Relaxed surfaces of AlHf4N3 (P63/mmc)

Miller indices refer to the conventional cell with roughly a = 3.2 Å, c = 24.4 Å. A slab's termination, or an adsorbate's site, needn't be the most stable one. Unless it was free, the lattice is the bulk crystal's, which may come from another functional.

A (10-10) slab (8 Al, 32 Hf and 24 N atoms), relaxed in r2SCAN:
64
Lattice="3.1871 0 0 0 24.7603 0 0 0 30.6405" pbc="T T F"
Al 0 18.57 7.91
Hf 1.594 16.25 8.627
Hf 1.594 20.891 8.627
N 0 14.895 9.331
N 0 22.245 9.331
Hf 1.594 13.781 10.382
Al 1.594 18.57 10.376
Hf 1.594 23.36 10.382
N 0 -0.001 11.198
N 0 12.381 11.198
Hf 0 16.319 11.242
Hf 0 20.821 11.242
N 1.594 14.983 12.136
N 1.594 22.158 12.136
Hf 1.594 1.225 12.188
Hf 1.594 11.155 12.188
N 0 2.587 12.916
N 0 9.793 12.916
Al 0 18.57 13.044
Hf 0 13.785 13.117
Hf 0 23.356 13.117
N 1.594 0.017 13.898
Hf 1.594 3.836 13.887
Hf 1.594 8.544 13.887
N 1.594 12.363 13.898
Hf 1.594 16.309 13.976
Hf 1.594 20.831 13.976
Al 0 6.19 14.752
Hf 0 1.333 14.886
Hf 0 11.047 14.886
N 0 15.053 14.955
N 0 22.087 14.955
N 1.594 2.673 15.685
N 1.594 9.707 15.685
Hf 1.594 13.713 15.755
Hf 1.594 23.427 15.755
Al 1.594 18.57 15.888
Hf 0 3.929 16.664
Hf 0 8.451 16.664
N 0 12.397 16.743
N 0 24.743 16.743
Hf 0 16.216 16.754
Hf 0 20.924 16.754
Hf 1.594 1.405 17.524
Hf 1.594 10.975 17.524
Al 1.594 6.19 17.596
N 1.594 14.968 17.725
N 1.594 22.173 17.725
N 0 2.602 18.505
N 0 9.778 18.505
Hf 0 13.606 18.452
Hf 0 23.535 18.452
N 1.594 0.001 19.443
Hf 1.594 3.939 19.399
Hf 1.594 8.441 19.399
N 1.594 12.379 19.443
Hf 0 1.401 20.259
Al 0 6.19 20.264
Hf 0 10.979 20.259
N 1.594 2.515 21.309
N 1.594 9.865 21.309
Hf 0 3.869 22.014
Hf 0 8.511 22.014
Al 1.594 6.19 22.731

A (10-11) slab (8 Al, 32 Hf and 24 N atoms), relaxed in r2SCAN with the first 41 atoms held:
64
Lattice="3.1871 0 0 1.5935 24.9137 0 0 0 30.7485" pbc="T T F"
N 3.187 23.996 11.843
N 3.187 8.909 12.013
Hf 3.187 12.84 12.451
N 1.594 21.315 12.47
Hf 1.594 7.503 12.782
Hf 3.187 0.332 12.908
Al 3.187 17.641 12.986
N 1.594 11.387 13.215
Al 3.187 5.133 13.443
Hf 3.187 22.441 13.521
Hf 1.594 15.27 13.648
N 1.594 1.458 13.96
Hf 3.187 9.933 13.979
Hf 1.594 19.807 14.153
N 3.187 13.864 14.417
N 1.594 23.691 14.586
N 1.594 8.603 14.756
Hf 3.187 2.66 15.019
Hf 1.594 12.534 15.194
N 3.187 21.009 15.213
Hf 3.187 7.198 15.525
Hf 1.594 0.026 15.651
Al 1.594 17.335 15.729
N 3.187 11.081 15.958
Al 1.594 4.827 16.186
Hf 1.594 22.135 16.264
Hf 3.187 14.964 16.391
N 3.187 1.153 16.703
Hf 1.594 9.628 16.722
Hf 3.187 19.501 16.897
N 1.594 13.558 17.16
N 3.187 23.385 17.329
N 3.187 8.297 17.499
Hf 1.594 2.354 17.762
Hf 3.187 12.228 17.937
N 1.594 20.703 17.956
Hf 1.594 6.892 18.268
Hf 1.594 24.634 18.394
N 1.594 10.775 18.701
Al 3.187 4.521 18.93
Hf 3.187 21.83 19.008
Al 3.187 18.194 7.896
Hf 1.594 15.793 8.326
Hf 1.594 20.441 8.842
N 3.187 14.365 8.869
N 3.187 21.711 9.686
Hf 1.594 13.125 9.783
Al 1.594 17.927 10.338
N 3.187 11.634 10.458
Hf 3.187 15.573 10.927
Hf 1.594 22.719 10.854
Hf 1.594 10.321 11.355
Hf 3.187 20.094 11.433
N 1.594 14.154 11.663
Hf 3.187 9.321 19.389
N 1.594 0.816 19.451
N 1.594 22.979 20.088
N 1.594 8.094 20.313
Hf 3.187 2.043 20.511
Hf 3.187 6.681 20.884
Hf 3.187 24.292 21.05
Al 1.594 4.324 21.459
N 3.187 0.389 22.228
Hf 1.594 1.606 23.037

A (10-12) slab (8 Al, 32 Hf and 24 N atoms), relaxed in r2SCAN:
64
Lattice="3.1871 0 0 0 25.3682 0 0 0 30.1703" pbc="T T F"
Hf 0 20.301 7.759
N 1.594 21.425 8.677
Al 0 17.529 9.05
Hf 1.594 15.17 9.367
N 0 13.698 9.771
Hf 0 22.298 9.956
Hf 1.594 19.648 10.253
Hf 1.594 12.38 10.536
N 0 10.839 11.043
N 1.594 23.492 11.032
N 0 20.764 11.435
Al 1.594 17.087 11.584
Hf 1.594 9.431 11.761
Hf 0 14.702 11.938
N 0 7.953 12.187
Hf 0 24.484 12.237
N 1.594 13.18 12.485
Hf 1.594 21.73 12.632
Hf 1.594 6.56 12.912
Hf 0 19.09 12.99
Hf 0 11.805 13.208
N 1.594 0.248 13.271
Al 0 4.094 13.363
N 1.594 10.263 13.679
N 0 22.979 13.658
N 1.594 20.118 14.212
Al 0 16.524 14.323
Hf 0 1.358 14.384
Hf 0 8.779 14.389
Hf 1.594 14.072 14.551
N 1.594 7.313 14.909
Hf 1.594 24.025 14.933
Hf 0 21.306 15.237
N 0 12.65 15.261
Hf 0 5.891 15.62
Al 1.594 3.438 15.847
Hf 1.594 11.184 15.781
Hf 1.594 18.604 15.786
N 0 25.213 15.958
N 0 9.7 16.491
N 1.594 22.352 16.512
Al 1.594 15.868 16.807
N 0 19.715 16.899
Hf 1.594 8.158 16.962
Hf 1.594 0.873 17.18
Hf 0 13.403 17.258
Hf 0 23.601 17.538
N 0 6.783 17.685
Hf 1.594 20.847 17.934
N 1.594 12.01 17.983
Hf 1.594 5.26 18.232
Hf 0 10.532 18.409
Al 0 2.876 18.586
N 1.594 24.567 18.736
N 1.594 9.123 19.127
N 0 21.839 19.138
Hf 0 7.582 19.635
Hf 0 0.315 19.918
Hf 1.594 23.033 20.214
N 1.594 6.265 20.399
Hf 0 4.793 20.803
Al 1.594 2.434 21.12
N 0 23.906 21.493
Hf 1.594 25.03 22.411

A (10-13) slab (8 Al, 32 Hf and 24 N atoms), relaxed in r2SCAN with the first 25 atoms held:
64
Lattice="3.1871 0 0 1.5935 26.1082 0 0 0 27.9489" pbc="T T F"
N 1.594 12.16 11.744
Hf 3.187 10.696 12.224
Hf 3.187 0.204 12.596
N 1.594 9.115 12.666
Hf 3.187 18.026 12.735
Hf 1.594 20.734 12.671
Hf 3.187 23.604 12.661
Hf 3.187 7.534 13.107
N 1.594 6.07 13.588
Al 3.187 15.277 13.756
Hf 1.594 12.821 13.905
N 1.594 24.485 13.925
Hf 3.187 4.534 14.044
N 1.594 18.978 14.024
N 3.187 21.731 13.974
Al 1.594 2.077 14.193
N 3.187 11.285 14.361
Hf 1.594 9.821 14.842
Hf 3.187 25.437 15.214
N 3.187 8.24 15.283
Hf 3.187 19.858 15.288
Hf 1.594 22.729 15.278
Hf 1.594 17.15 15.353
Hf 1.594 6.658 15.725
N 3.187 5.194 16.205
Hf 3.187 19.718 7.7
Al 3.187 16.846 8.741
N 1.594 20.754 8.715
Hf 1.594 14.444 8.79
N 3.187 12.942 9.041
Hf 1.594 11.552 9.681
N 3.187 9.96 10.03
Hf 3.187 21.633 9.983
Hf 1.594 18.87 10.126
Hf 1.594 24.426 10.18
Hf 1.594 8.477 10.614
N 3.187 6.962 10.852
Al 1.594 16.141 11.177
Hf 3.187 13.695 11.303
N 3.187 25.398 11.285
N 3.187 19.887 11.394
N 1.594 22.616 11.371
Hf 1.594 5.509 11.459
Al 3.187 2.993 11.657
Al 1.594 14.382 16.276
Hf 3.187 11.849 16.485
Hf 1.594 3.668 16.645
N 3.187 18.084 16.581
N 1.594 20.826 16.61
N 3.187 23.559 16.552
Al 3.187 1.23 16.76
N 1.594 10.4 17.096
Hf 3.187 8.883 17.333
Hf 1.594 24.618 17.79
N 1.594 7.402 17.917
Hf 1.594 19.098 17.907
Hf 3.187 21.791 18.077
Hf 3.187 5.813 18.267
N 1.594 4.426 18.907
N 3.187 19.89 18.893
Al 1.594 0.537 19.154
Hf 3.187 2.926 19.158
N 1.594 22.784 19.256
Hf 3.187 23.843 20.245
